Relaxed structures from a DFT study of the aqueous oxidation of the In-P bond of In(OH)2(H2O)-PH2 (a cluster model of InP) by HO2⁻; 3 further explicit waters, multistep oxidation

They can include metastable forms and fragments. Learned potentials proposed many of the starting structures.

The reactants' complex (13 H, 1 In, 8 O and 1 P atoms, charge -1, singlet), relaxed in B3LYP-D4 in a continuum of water:
23
pbc="F F F"
O 0.699 -0.133 1.372
In -1.301 0.253 0.752
O -0.796 1.562 -0.84
O -1.793 -1.439 -0.396
P -2.916 1.093 2.491
O 2.243 1.409 -0.037
O 1.47 2.634 -0.008
O 0.253 -2.146 -1.99
O 1.058 0.489 -2.477
O 1.836 -2.39 0.324
H 0.781 -0.012 2.33
H -1.531 2.142 -1.086
H 1.704 0.796 0.572
H -2.118 -2.15 0.177
H -1.881 1.409 3.415
H -3.138 -0.204 3.032
H 0.575 2.335 -0.366
H 0.588 -1.257 -2.249
H -0.536 -1.936 -1.416
H 1.742 0.674 -1.802
H 0.259 0.879 -2.038
H 1.447 -1.598 0.773
H 1.355 -2.409 -0.534

The products' complex (13 H, 1 In, 8 O and 1 P atoms, charge -1, singlet), relaxed in B3LYP-D4 in a continuum of water:
23
pbc="F F F"
O -1.668 -0.529 -2.058
In -1.879 0.191 -0.131
O -3.739 1.023 0.205
O -1.33 -1.275 1.239
P -0.078 2.641 1.265
O 2.851 0.037 0.912
O -0.425 1.71 -0.023
O 1.771 0.953 -1.431
O 0.822 -1.588 -2.109
O 1.131 -2.18 0.614
H -2.383 -1.15 -2.263
H -3.874 1.112 1.161
H 2.567 0.416 0.04
H -1.399 -0.925 2.141
H -1.366 3.133 1.651
H -0.066 1.7 2.346
H -0.119 -1.268 -2.137
H 3.789 -0.176 0.803
H 1.498 0.07 -1.777
H 0.942 -1.895 -1.179
H 0.958 1.283 -0.97
H 0.24 -1.839 0.901
H 1.757 -1.445 0.801

An intermediate (13 H, 1 In, 8 O and 1 P atoms, charge -1, singlet), relaxed in B3LYP-D4 in a continuum of water:
23
pbc="F F F"
O 1.622 -0.777 -1.283
In -0.322 -1.379 -0.749
O -0.267 -0.946 1.32
O -0.196 2.593 -0.518
P -1.238 -3.59 -1.529
O -1.372 0.349 -1.49
O -2.708 0.388 -0.898
O -1.716 1.32 1.519
O 2.365 1.507 -0.243
O 1.91 0.365 2.295
H 1.759 -0.881 -2.236
H -0.581 -1.705 1.834
H -2.522 0.747 0.007
H 0.748 2.338 -0.416
H -0.693 -4.298 -0.422
H -2.494 -3.373 -0.897
H -0.605 1.8 -0.958
H -1.192 0.473 1.546
H -1.142 1.923 0.999
H 2.137 0.64 -0.71
H 3.186 1.825 -0.645
H 2.197 0.837 1.486
H 1.124 -0.154 1.985

An intermediate (13 H, 1 In, 8 O and 1 P atoms, charge -1, singlet), relaxed in B3LYP-D4 in a continuum of water:
23
pbc="F F F"
O -1.433 -1.071 -0.802
In 0.468 -0.576 -1.552
O 1.674 -2.059 -0.681
O 0.511 -0.93 -3.596
P 1.115 1.705 -0.589
O 1.287 1.714 0.938
O -2.659 1.311 -0.247
O -1.18 1.423 2.188
O -1.062 -1.36 1.883
O 1.718 -0.951 1.8
H -1.845 -1.778 -1.322
H 2.535 -2.087 -1.124
H -2.21 1.479 0.609
H 0.294 -0.113 -4.072
H 0.192 2.691 -1.008
H 2.286 2.167 -1.235
H -2.288 0.436 -0.522
H -0.291 1.6 1.802
H 1.633 0.002 1.574
H -1.247 -1.332 0.908
H -1.223 0.438 2.197
H 1.805 -1.399 0.915
H -0.08 -1.31 1.935

An intermediate (13 H, 1 In, 8 O and 1 P atoms, charge -1, singlet), relaxed in B3LYP-D4 in a continuum of water:
23
pbc="F F F"
O -1.36 -1.735 -0.619
In 0.03 -0.332 -1.356
O 1.65 -1.678 -0.867
O -0.255 -0.354 -3.422
P 1.212 1.74 -0.376
O 1.216 1.784 1.166
O -1.967 1.108 -0.871
O -1.45 1.283 1.804
O -1.065 -1.446 2.034
O 1.704 -0.983 1.773
H -1.013 -2.621 -0.803
H 2.472 -1.353 -1.266
H -1.91 1.212 0.118
H 0.145 0.436 -3.814
H 0.701 2.948 -0.911
H 2.536 1.8 -0.878
H -2.779 0.602 -1.028
H -0.504 1.54 1.688
H 1.599 -0.01 1.694
H -1.234 -1.604 1.061
H -1.396 0.31 1.979
H 1.752 -1.291 0.825
H -0.084 -1.358 2.07

An intermediate (13 H, 1 In, 8 O and 1 P atoms, charge -1, singlet), relaxed in B3LYP-D4 in a continuum of water:
23
pbc="F F F"
O 2.016 -1.57 0.191
In -0.024 -1.213 -0.365
O -0.462 -0.796 1.662
O -0.569 -3.084 -1.136
P -2.653 -0.389 -0.949
O -2.908 1.193 -0.687
O 0.454 0.322 -1.754
O -0.617 2.381 -0.481
O 0.528 1.679 1.931
O 2.986 0.77 0.95
H 2.513 -1.884 -0.579
H -1.414 -0.846 1.831
H -0.134 1.686 -1.024
H 1.419 0.382 -1.83
H -3.177 -0.609 -2.246
H -3.705 -0.984 -0.217
H -2.03 1.703 -0.558
H -0.24 2.247 0.425
H 0.169 -3.7 -1.013
H 0.096 0.778 1.908
H 1.448 1.477 1.64
H 3.647 0.598 1.636
H 2.658 -0.141 0.664
